Relaxed structures from a DFT study of these cases:
- RuO4 adsorbed on a full inhibitor layer of octylphosphonic acid (bound by OctPO3H2 + OH* → PC8H18O3* + H2O; 4.1 per nm²) on amorphous SiO2 with 4.1 OH per nm²
- RuO4 adsorbed on a full inhibitor layer of octylphosphonic acid (bound by OctPO3H2 + OH* → PC8H18O3* + H2O; 4.1 per nm²), less one molecule per cell, on amorphous SiO2 with 4.1 OH per nm²
- the reaction [C8H17O3P]H* + RuO4 → [C8H17O3P]ORuO2(OH)* at a full inhibitor layer of octylphosphonic acid (bound by OctPO3H2 + OH* → PC8H18O3* + H2O; 4.1 per nm²), less one molecule per cell, on amorphous SiO2 with 4.1 OH per nm²
- the reaction O-H* + RuO4 → O-RuO3(OH)* at a full inhibitor layer of octylphosphonic acid (bound by OctPO3H2 + OH* → PC8H18O3* + H2O; 4.1 per nm²), less one molecule per cell, on amorphous SiO2 with 4.1 OH per nm²

They can include metastable forms and reference structures, such as a clean host or a free molecule. Learned potentials proposed many of the starting structures, and made any amorphous part.

A slab (C48H114O72P6Si29), relaxed in r2SCAN+rVV10 with the first 34 atoms held:
269
Lattice="12.0481 0 0 -0.1842 12.0409 0 0 0 35" pbc="T T F"
H 6.495 8.504 6
H 1.397 2.37 6.221
H 5.891 4.253 6.189
H 11.44 11.547 6.236
O 0.269 11.591 6.618
O 0.771 2.226 6.933
O 8.161 3.645 7.092
H 10.633 4.226 7.212
Si 6.606 3.958 7.436
Si 6.571 8.685 7.449
Si 0.771 0.764 7.654
O 7.192 10.182 7.743
H 2.94 4.14 7.884
Si 9.444 3.98 8.027
O 5.941 2.668 8.147
O 7.549 7.546 8.092
O 5.076 8.57 8.086
O 2.237 0.405 8.21
O 6.488 5.182 8.481
O 9.145 0.083 8.704
O 11.695 0.874 8.784
O 9.067 5.368 8.81
O 3.884 10.753 8.875
O 9.703 2.679 8.951
Si 7.654 6.183 8.968
Si 7.948 10.878 9.001
Si 3.326 0.06 9.346
Si 10.2 1.178 9.301
Si 4.285 9.267 9.312
O 8.806 9.659 9.647
O 2.968 8.441 9.835
O 6.863 11.426 10.101
O 5.329 9.28 10.562
O 2.308 11.819 10.685
Si 2.986 4.292 9.329
O 2.933 5.883 9.488
O 4.471 1.17 9.666
Si 5.358 2.53 9.686
O 4.368 3.762 9.977
O 1.781 3.549 10.124
O 7.351 6.427 10.549
Si 2.826 7.03 10.591
O 10.28 1.069 10.906
O 6.468 2.652 10.902
Si 9.225 9.472 11.2
O 1.389 6.863 11.322
O 10.73 9.98 11.409
O 11.7 3.229 11.529
Si 1.269 3.312 11.646
O 4.137 7.014 11.561
O 8.997 3.165 11.748
O 9.005 7.979 11.737
Si 7.115 11.455 11.692
Si 10.405 2.35 11.899
Si 4.954 8.39 11.903
Si 7.672 7.08 11.997
Si 1.998 0.311 12.124
Si 7.571 2.458 12.092
O 8.268 10.421 12.08
O 7.816 0.861 12.155
O 1.961 1.941 12.218
O 0.298 11.863 12.304
O 6.397 7.99 12.507
O 1.621 4.606 12.571
O 5.841 11.058 12.61
Si 11.456 10.592 12.709
Si 1.107 6.142 12.758
O 3.899 9.206 12.835
O 7.968 6.073 13.211
O 0.334 9.38 13.222
O 11.614 6.192 13.3
O 2.711 11.608 13.263
O 10.624 1.821 13.398
O 7.32 2.814 13.69
O 1.87 7.164 13.785
O 10.382 11.182 13.792
Si 3.295 10.241 13.925
Si 5.89 11.158 14.233
Si 1.098 8.499 14.345
Si 10.343 0.624 14.427
O 6.25 0.657 14.539
O 4.127 4.764 14.463
H 3.189 4.605 14.754
Si 11.071 6.673 14.777
O 9.539 7.062 14.803
O 7.14 10.228 14.753
Si 7.437 1.683 14.868
O 6.337 5.707 14.922
Si 7.961 6.363 14.852
O 2.238 9.495 14.905
O 4.53 10.634 14.885
O 8.835 0.864 14.973
O -0.06 7.926 15.319
O 1.66 4.511 15.405
H 4.483 7.701 15.496
O 7.318 7.824 15.494
O 11.435 0.809 15.61
P 5.008 5.386 15.597
H 9.815 9.465 15.676
O 11.364 5.471 15.856
P 7.488 9.276 15.938
O 8.478 5.262 16.009
H 3.125 6.718 15.997
C 4.194 6.885 16.166
H 2.112 0.385 16.261
O 7.051 2.153 16.396
P 0.57 4.668 16.392
C 9.111 9.684 16.477
H 9.107 10.77 16.615
H 4.672 2.897 16.79
O 11.96 3.335 16.847
O 5.161 4.423 16.763
O 4.622 1.9 16.933
H 10.934 3.37 16.908
P 11.953 0.136 16.952
O 11.717 10.709 16.977
H 1.603 1.815 17.141
O 9.474 3.275 17.146
O 6.467 9.493 17.071
C 1.58 0.727 17.155
H 6.228 10.481 17.223
O 5.957 11.924 17.2
P 6.032 1.358 17.339
P 8.715 4.554 17.368
H 6.482 4.415 17.482
H 3.963 9.355 17.458
C 4.443 7.254 17.627
H 1.535 6.452 17.666
H 10.556 8.771 17.744
H 10.524 1.59 17.774
H 5.509 7.423 17.795
H 2.588 8.329 17.768
C 9.488 8.984 17.793
C 1.135 5.46 17.894
H 8.962 8.028 17.873
O 10.981 0.776 18.046
H 3.127 4.629 18.049
C 3.64 8.485 18.04
O 7.328 4.424 18.061
H 10.41 6.098 18.122
H 4.162 6.41 18.263
C 2.247 0.156 18.408
H 3.304 0.431 18.368
H 2.018 11.104 18.371
H 1.861 3.53 18.539
C 2.178 4.577 18.587
H 0.274 5.603 18.551
C 9.588 5.553 18.585
H 9.644 10.829 18.858
C 6.311 1.812 19.041
H 8.881 6.29 18.973
C 9.178 9.85 19.01
H 8.466 1.917 19.1
H 8.096 10.017 19.067
H 6.125 2.877 19.18
H 10.83 3.953 19.348
H 7.816 0.329 19.473
C 3.724 8.787 19.532
H 5.251 10.305 19.512
H 5.504 1.274 19.556
C 7.658 1.401 19.628
C 1.645 0.649 19.72
H 1.499 1.737 19.683
C 10.072 4.647 19.727
H 5.877 8.68 19.715
H 2.932 9.495 19.794
H 0.645 0.224 19.859
H 11.552 8.32 19.86
C 2.368 4.949 20.05
C 5.057 9.346 20.012
H 9.239 4.022 20.068
H 2.515 6.031 20.145
H 3.502 7.874 20.099
H 11.659 10.052 20.078
H 4.476 4.583 20.293
C 9.663 9.28 20.337
H 3.475 3.149 20.438
H 9.193 8.305 20.528
C 11.178 9.149 20.475
H 1.443 4.721 20.594
H 11.483 6.027 20.608
C 3.528 4.213 20.704
C 2.51 0.292 20.918
H 3.472 0.82 20.855
C 10.633 5.408 20.921
H 2.572 11.267 20.874
C 7.705 1.72 21.116
H 9.309 9.939 21.138
H 7.615 2.805 21.257
H 9.879 6.107 21.304
H 9.847 1.667 21.42
C 5.093 9.545 21.521
H 6.679 10.988 21.474
H 6.816 1.29 21.598
H 11.745 3.702 21.628
H 1.326 7.791 21.575
H 9.041 0.131 21.679
H 1.593 9.516 21.656
C 8.942 1.211 21.843
H 7.211 9.35 21.785
H 4.294 10.235 21.818
C 11.592 8.939 21.927
C 11.072 4.468 22.039
H 4.868 8.592 22.019
C 6.427 10.074 22.026
C 1.034 8.697 22.12
C 3.525 4.343 22.22
H 0.884 0.062 22.295
C 1.845 0.593 22.25
H 1.599 1.663 22.305
H 11.03 8.096 22.349
H 10.197 3.923 22.414
H 4.725 2.586 22.506
H 3.543 5.405 22.502
H 11.292 9.821 22.51
H 2.574 3.948 22.604
H 5.626 4.085 22.633
H 0.612 5.688 22.813
C 4.673 3.611 22.899
C 11.764 5.181 23.191
C 8.847 1.492 23.336
H 2.8 11.191 23.368
C 2.687 0.202 23.456
H 3.62 0.782 23.459
H 8.759 2.575 23.496
C 6.43 10.361 23.521
H 11.108 5.972 23.576
C 1.435 8.574 23.584
H 7.907 1.067 23.708
H 2.507 8.391 23.694
H 5.693 11.13 23.773
H 10.935 1.431 23.885
H 0.71 3.426 23.943
H 7.407 10.708 23.865
H 9.933 11.923 23.996
H 0.904 7.754 24.071
H 1.196 9.491 24.13
H 6.176 9.464 24.092
C 9.991 0.957 24.184
C 0.105 4.254 24.335
C 4.531 3.556 24.415
H 5.767 1.802 24.722
H 3.583 3.063 24.66
C 1.95 0.407 24.77
H 1.593 1.442 24.819
H 11.25 3.792 24.754
H 4.45 4.576 24.81
H 0.863 11.826 24.769
H 6.634 3.324 24.893
H 1.803 5.372 25.023
C 5.682 2.828 25.093
C 0.878 4.96 25.442
C 9.74 1.187 25.671
H 9.58 2.259 25.842
H 0.294 5.819 25.794
H 8.798 0.698 25.946
C 2.795 0.095 25.995
H 3.668 0.749 26.045
H 2.971 11.104 25.967
H 5.55 2.78 26.176
H 1.809 3.197 26.301
H 11.794 1.215 26.361
H 10.858 11.663 26.416
C 10.861 0.689 26.57
C 1.204 4.05 26.618
H 2.227 0.226 26.919
H 0.292 3.654 27.071
H 1.76 4.578 27.394
H 10.623 0.837 27.625

A slab (C48H114O72P6Si29), relaxed in r2SCAN+rVV10 with the first 34 atoms held:
269
Lattice="12.0481 0 0 -0.1842 12.0409 0 0 0 35" pbc="T T F"
H 6.495 8.504 6
H 1.397 2.37 6.221
H 5.891 4.253 6.189
H 11.44 11.547 6.236
O 0.269 11.591 6.618
O 0.771 2.226 6.933
O 8.161 3.645 7.092
H 10.633 4.226 7.212
Si 6.606 3.958 7.436
Si 6.571 8.685 7.449
Si 0.771 0.764 7.654
O 7.192 10.182 7.743
H 2.94 4.14 7.884
Si 9.444 3.98 8.027
O 5.941 2.668 8.147
O 7.549 7.546 8.092
O 5.076 8.57 8.086
O 2.237 0.405 8.21
O 6.488 5.182 8.481
O 9.145 0.083 8.704
O 11.695 0.874 8.784
O 9.067 5.368 8.81
O 3.884 10.753 8.875
O 9.703 2.679 8.951
Si 7.654 6.183 8.968
Si 7.948 10.878 9.001
Si 3.326 0.06 9.346
Si 10.2 1.178 9.301
Si 4.285 9.267 9.312
O 8.806 9.659 9.647
O 2.968 8.441 9.835
O 6.863 11.426 10.101
O 5.329 9.28 10.562
O 2.308 11.819 10.685
Si 2.987 4.295 9.331
O 2.926 5.886 9.49
O 4.469 1.173 9.666
Si 5.358 2.532 9.685
O 4.372 3.766 9.975
O 1.787 3.555 10.134
O 7.349 6.426 10.547
Si 2.823 7.031 10.595
O 10.284 1.072 10.906
O 6.47 2.654 10.9
Si 9.219 9.473 11.204
O 1.392 6.859 11.341
O 10.722 9.98 11.427
O 11.704 3.236 11.527
O 4.139 7.013 11.559
O 9.003 3.171 11.741
Si 1.273 3.313 11.654
O 8.999 7.98 11.741
Si 7.113 11.463 11.69
Si 10.411 2.356 11.895
Si 4.951 8.391 11.903
Si 7.666 7.08 11.997
Si 1.995 0.309 12.124
Si 7.577 2.464 12.087
O 8.26 10.423 12.081
O 7.822 0.866 12.152
O 1.96 1.939 12.221
O 0.295 11.861 12.3
O 6.394 7.993 12.505
O 1.623 4.599 12.595
O 5.827 11.072 12.59
Si 11.454 10.596 12.723
Si 1.112 6.137 12.778
O 3.894 9.204 12.835
O 7.953 6.066 13.208
O 0.329 9.381 13.238
O 11.621 6.172 13.332
O 2.704 11.603 13.261
O 10.633 1.834 13.396
O 7.333 2.825 13.685
O 1.871 7.162 13.805
O 10.394 11.202 13.813
Si 3.291 10.241 13.926
Si 5.881 11.174 14.211
Si 10.361 0.648 14.44
Si 1.095 8.497 14.358
O 6.255 0.673 14.505
O 4.059 4.858 14.5
O 7.147 10.253 14.71
H 3.134 4.674 14.823
Si 7.942 6.366 14.846
Si 11.069 6.663 14.802
O 9.534 7.038 14.806
Si 7.441 1.691 14.859
O 6.307 5.722 14.919
O 2.24 9.492 14.913
O 4.531 10.642 14.875
O 8.85 0.888 14.985
O -0.067 7.927 15.331
O 7.301 7.843 15.432
O 1.652 4.509 15.505
O 11.47 0.853 15.616
P 4.992 5.408 15.626
H 4.44 7.726 15.627
H 9.8 9.477 15.641
O 11.359 5.483 15.91
P 7.475 9.289 15.889
O 8.427 5.29 16.038
H 3.16 6.722 16.273
C 4.242 6.894 16.309
O 7.026 2.148 16.382
C 9.093 9.667 16.447
P 0.562 4.702 16.485
H 9.098 10.746 16.631
O 5.152 4.396 16.749
H 4.658 2.893 16.823
P 11.807 0.187 17.023
O 4.604 1.899 16.992
H 10.928 3.401 16.992
O 11.954 3.388 16.997
O 6.446 9.513 17.008
O 11.614 10.759 17.02
O 9.45 3.29 17.119
H 6.197 10.509 17.148
O 5.917 11.907 17.124
H 2.085 0.108 17.166
H 1.566 1.795 17.214
P 6.02 1.336 17.327
P 8.67 4.551 17.376
H 6.44 4.378 17.483
H 3.802 9.187 17.517
C 1.347 0.798 17.587
H 10.238 1.604 17.67
H 1.489 6.544 17.703
C 4.692 7.233 17.732
H 5.765 7.434 17.732
H 8.962 7.932 17.74
H 10.533 8.725 17.684
C 9.46 8.905 17.729
O 10.666 0.778 17.966
C 1.126 5.545 17.965
O 7.288 4.378 18.067
H 3.115 4.694 18.064
H 10.353 6.088 18.163
C 3.934 8.436 18.302
H 4.547 6.36 18.373
C 9.526 5.538 18.612
H 0.268 5.68 18.629
H 2.922 8.114 18.578
C 2.208 4.72 18.675
H 1.87 3.681 18.767
H 8.11 0.363 18.95
H 9.507 10.704 18.867
C 6.412 1.691 19.027
H 8.521 2.063 18.974
H 8.811 6.269 18.996
C 9.113 9.691 18.991
C 1.38 0.737 19.123
H 8.024 9.779 19.084
H 5.388 9.781 19.157
H 6.175 2.724 19.282
H 3.162 11.936 19.282
C 7.844 1.323 19.402
H 3.319 1.643 19.352
H 10.754 3.926 19.359
H 0.799 1.573 19.528
C 4.604 9.104 19.51
H 0.69 11.867 19.467
H 5.705 1.045 19.558
H 11.573 8.266 19.616
C 2.79 0.747 19.695
C 10.004 4.624 19.748
H 11.604 9.992 19.848
H 2.726 6.331 20.007
H 5.959 7.51 20.035
H 3.866 9.737 20.016
H 9.167 4.008 20.095
C 2.522 5.256 20.067
H 4.636 4.872 20.264
C 9.694 9.111 20.28
C 11.219 9.062 20.284
H 9.286 8.111 20.472
C 5.229 8.162 20.53
H 3.621 3.476 20.584
H 11.37 6.066 20.594
C 3.698 4.559 20.743
H 1.629 5.152 20.696
H 9.857 0.068 20.753
C 8.055 1.236 20.906
H 10.136 1.784 20.895
C 10.585 5.379 20.935
H 4.467 7.496 20.954
H 1.574 7.879 21.005
H 1.703 9.62 21.078
H 9.358 9.734 21.119
C 2.809 0.676 21.219
H 6.634 9.636 21.224
H 7.418 0.443 21.319
C 9.508 0.968 21.273
H 4.53 11.727 21.338
H 7.721 2.169 21.385
H 9.812 6.009 21.39
H 4.804 1.429 21.477
H 11.893 3.77 21.503
H 2.317 1.566 21.637
C 1.303 8.75 21.613
H 2.023 11.86 21.552
C 5.932 8.909 21.656
C 11.831 8.861 21.665
C 4.217 0.556 21.787
C 11.159 4.433 21.982
H 7.427 7.418 22.034
H 11.414 7.962 22.135
C 3.758 4.829 22.242
H 5.199 9.499 22.223
H 11.546 9.698 22.314
H 10.362 3.777 22.354
H 3.714 5.911 22.423
H 5.114 3.202 22.549
H 5.885 4.774 22.607
C 6.683 7.988 22.605
H 11.451 11.875 22.568
H 2.856 4.409 22.705
C 9.726 0.806 22.77
H 11.738 1.558 22.842
H 0.585 5.781 22.777
C 4.987 4.225 22.917
H 3.043 8.541 22.904
H 5.983 7.25 23.011
C 1.958 8.645 22.983
C 11.193 0.656 23.145
H 8.978 11.975 23.128
C 11.819 5.147 23.152
C 4.277 0.436 23.303
H 9.304 1.671 23.3
H 8.085 9.461 23.358
H 6.051 11.594 23.351
H 6.236 1.293 23.536
H 1.581 7.78 23.537
H 11.093 5.826 23.615
H 1.752 9.533 23.586
H 3.55 11.578 23.62
H 0.974 3.456 23.683
C 7.368 8.731 23.744
C 5.704 0.382 23.835
H 3.751 1.284 23.76
C 0.327 4.182 24.192
C 4.9 4.186 24.442
H 7.91 8.051 24.405
H 6.639 9.275 24.351
H 1.16 11.591 24.439
C 11.413 0.406 24.631
H 11.552 3.599 24.624
H 3.972 3.675 24.724
H 4.178 6.226 24.716
H 1.345 1.277 24.769
H 5.716 3.57 24.834
H 1.966 5.393 24.867
H 5.916 6.037 24.941
H 10.727 11.515 24.916
C 0.838 0.337 25.003
C 4.949 5.557 25.107
H 10.922 1.201 25.206
C 5.77 0.221 25.347
C 1.119 4.857 25.308
H -0.069 6.664 25.569
H 6.802 0.178 25.702
H 5.085 11.344 25.665
H 5.277 1.057 25.851
H 1.551 4.085 25.954
H 0.983 0.133 26.066
H 4.798 5.479 26.186
C 0.294 5.818 26.155
H 11.472 5.313 26.584
H 0.885 6.222 26.979

A slab (C48H114O72P6Si29), relaxed in r2SCAN+rVV10 with the first 34 atoms held:
269
Lattice="12.0481 0 0 -0.1842 12.0409 0 0 0 35" pbc="T T F"
H 6.495 8.504 6
H 1.397 2.37 6.221
H 5.891 4.253 6.189
H 11.44 11.547 6.236
O 0.269 11.591 6.618
O 0.771 2.226 6.933
O 8.161 3.645 7.092
H 10.633 4.226 7.212
Si 6.606 3.958 7.436
Si 6.571 8.685 7.449
Si 0.771 0.764 7.654
O 7.192 10.182 7.743
H 2.94 4.14 7.884
Si 9.444 3.98 8.027
O 5.941 2.668 8.147
O 7.549 7.546 8.092
O 5.076 8.57 8.086
O 2.237 0.405 8.21
O 6.488 5.182 8.481
O 9.145 0.083 8.704
O 11.695 0.874 8.784
O 9.067 5.368 8.81
O 3.884 10.753 8.875
O 9.703 2.679 8.951
Si 7.654 6.183 8.968
Si 7.948 10.878 9.001
Si 3.326 0.06 9.346
Si 10.2 1.178 9.301
Si 4.285 9.267 9.312
O 8.806 9.659 9.647
O 2.968 8.441 9.835
O 6.863 11.426 10.101
O 5.329 9.28 10.562
O 2.308 11.819 10.685
Si 2.987 4.295 9.331
O 2.922 5.885 9.494
O 4.469 1.173 9.667
Si 5.358 2.532 9.685
O 4.372 3.767 9.975
O 1.787 3.552 10.133
O 7.35 6.425 10.549
Si 2.821 7.032 10.598
O 10.286 1.072 10.906
O 6.47 2.655 10.901
Si 9.219 9.473 11.203
O 1.39 6.861 11.345
O 10.723 9.978 11.423
O 11.705 3.237 11.529
O 4.137 7.014 11.561
O 9.004 3.173 11.739
Si 1.274 3.314 11.654
O 8.998 7.98 11.743
Si 7.114 11.465 11.689
Si 10.411 2.357 11.894
Si 4.95 8.392 11.903
Si 7.666 7.079 11.998
Si 1.995 0.31 12.123
Si 7.579 2.466 12.086
O 8.26 10.424 12.081
O 7.824 0.868 12.152
O 1.96 1.939 12.222
O 0.295 11.862 12.3
O 6.394 7.993 12.504
O 1.626 4.6 12.594
O 5.826 11.078 12.588
Si 11.454 10.595 12.718
Si 1.113 6.137 12.783
O 3.895 9.205 12.836
O 7.952 6.068 13.213
O 0.331 9.382 13.235
O 11.624 6.169 13.34
O 2.705 11.605 13.261
O 10.631 1.834 13.396
O 7.339 2.829 13.685
O 1.872 7.164 13.808
O 10.39 11.198 13.805
Si 3.292 10.243 13.925
Si 5.88 11.184 14.21
Si 10.359 0.644 14.434
Si 1.096 8.5 14.358
O 6.251 0.683 14.503
O 4.057 4.858 14.526
O 7.15 10.27 14.708
H 3.129 4.685 14.848
Si 7.939 6.376 14.85
Si 11.067 6.668 14.806
O 9.531 7.042 14.805
Si 7.443 1.694 14.859
O 6.305 5.73 14.919
O 2.241 9.495 14.913
O 4.532 10.645 14.874
O 8.85 0.887 14.986
O -0.068 7.933 15.33
O 7.296 7.856 15.422
O 1.637 4.537 15.493
O 11.475 0.839 15.606
P 4.995 5.422 15.639
H 4.44 7.741 15.625
H 9.803 9.481 15.626
O 11.347 5.497 15.926
P 7.478 9.3 15.882
O 8.411 5.327 16.075
H 3.163 6.738 16.281
C 4.245 6.913 16.314
O 7.033 2.151 16.383
C 9.1 9.665 16.437
P 0.549 4.702 16.482
H 9.11 10.74 16.636
O 5.167 4.422 16.772
H 4.685 2.925 16.861
P 11.817 0.172 17.011
O 4.621 1.931 17.036
H 10.917 3.396 16.971
O 11.944 3.375 16.962
O 6.455 9.528 17.006
O 11.628 10.745 17.01
O 9.445 3.304 17.11
H 6.201 10.525 17.141
O 5.901 11.914 17.114
H 2.093 0.086 17.181
H 1.58 1.775 17.174
P 6.034 1.342 17.336
P 8.67 4.562 17.395
H 6.446 4.395 17.516
H 3.787 9.208 17.513
C 1.354 0.791 17.576
H 10.251 1.587 17.658
C 4.694 7.262 17.734
H 5.767 7.465 17.736
H 8.978 7.906 17.7
H 10.543 8.712 17.66
C 9.469 8.884 17.707
H 1.454 6.524 17.753
O 10.674 0.76 17.954
H 3.126 4.71 17.962
C 1.122 5.507 17.981
O 7.295 4.376 18.099
H 10.37 6.073 18.193
C 3.931 8.463 18.302
H 4.549 6.392 18.377
H 1.944 3.623 18.65
C 2.247 4.676 18.609
C 9.537 5.528 18.639
H 2.924 8.134 18.589
H 0.28 5.587 18.672
H 8.148 0.321 18.913
H 8.573 2.019 18.945
H 9.498 10.668 18.865
C 6.464 1.666 19.033
H 8.833 6.265 19.031
C 9.116 9.649 18.98
C 1.375 0.779 19.113
H 8.027 9.725 19.077
H 5.395 9.811 19.131
H 3.334 1.645 19.289
H 6.246 2.699 19.305
H 3.134 11.94 19.335
C 7.898 1.279 19.378
H 10.732 3.881 19.353
H 0.805 1.639 19.485
C 4.604 9.149 19.497
H 0.667 11.931 19.487
H 5.759 1.023 19.571
H 11.59 8.241 19.566
C 2.782 0.789 19.69
C 10.013 4.598 19.763
H 11.605 9.966 19.806
H 4.76 4.926 19.881
C 2.627 5.127 20.015
H 2.717 6.22 20.044
H 3.871 9.801 19.986
H 9.167 4.005 20.13
H 5.943 7.556 20.073
C 11.237 9.029 20.243
H 3.933 3.435 20.262
C 9.711 9.064 20.259
C 3.94 4.509 20.479
H 9.314 8.06 20.451
C 5.217 8.23 20.545
H 11.42 6.024 20.566
H 1.823 4.867 20.714
H 9.739 12.031 20.722
H 10.22 1.706 20.842
C 8.133 1.181 20.878
C 10.653 5.332 20.934
H 1.646 7.936 20.909
H 4.446 7.584 20.985
H 1.703 9.679 21.016
H 9.381 9.681 21.105
C 2.801 0.82 21.215
C 9.587 0.9 21.233
H 6.649 9.699 21.19
H 7.491 0.397 21.298
H 4.785 1.616 21.431
H 7.82 2.118 21.359
H 11.965 3.695 21.383
H 9.905 5.955 21.44
H 4.534 11.906 21.384
C 1.346 8.783 21.538
H 2.304 1.735 21.569
C 11.873 8.829 21.612
C 5.922 9.012 21.647
H 2.021 12.026 21.608
H 6.324 5.179 21.742
C 4.211 0.753 21.787
H 5.994 3.468 21.898
C 11.286 4.367 21.927
C 4.242 4.715 21.959
H 7.362 7.498 22.132
H 11.499 7.907 22.073
H 5.195 9.649 22.169
C 5.706 4.453 22.287
H 3.984 5.741 22.254
H 11.564 9.644 22.28
H 10.511 3.721 22.359
H 3.6 4.057 22.56
H 0.753 5.734 22.604
H 11.522 11.792 22.571
C 9.808 0.755 22.731
C 6.638 8.13 22.66
H 11.828 1.483 22.78
H 3.108 8.626 22.807
C 2.02 8.679 22.898
C 0.012 5.053 23.044
C 11.271 0.6 23.115
H 5.913 7.446 23.115
H 9.051 11.936 23.103
H 9.395 1.632 23.248
C 4.285 0.717 23.307
H 1.336 3.395 23.329
H 8.099 9.591 23.311
H 6.272 1.525 23.43
H 1.687 7.788 23.437
H 6.03 11.819 23.4
H 1.78 9.545 23.519
H 7.922 3.454 23.626
H 8.077 5.208 23.555
H 11.376 5.681 23.626
H 3.782 1.601 23.721
C 7.349 8.925 23.746
H 3.545 11.89 23.683
C 5.719 0.662 23.819
C 6.037 4.514 23.773
C 0.726 4.061 23.953
C 7.532 4.391 24.035
H 5.664 5.455 24.193
H 5.497 3.715 24.294
H 6.643 9.545 24.305
H -0.018 3.418 24.441
H 2.391 5.299 24.524
H 7.857 8.274 24.46
H 1.208 11.537 24.486
C 11.48 0.407 24.611
H 1.429 1.24 24.711
H 10.775 11.539 24.933
C 0.901 0.327 24.997
C 1.615 4.7 25.016
H 11.001 1.235 25.148
H 7.77 4.413 25.101
C 5.815 0.634 25.337
H 0.431 6.455 25.531
H 2.141 3.907 25.557
H 6.853 0.585 25.673
H 5.105 11.808 25.746
H 5.364 1.528 25.775
C 0.85 5.567 26.008
H 1.035 0.184 26.071
H 0.021 5.011 26.454
H 1.497 5.907 26.817
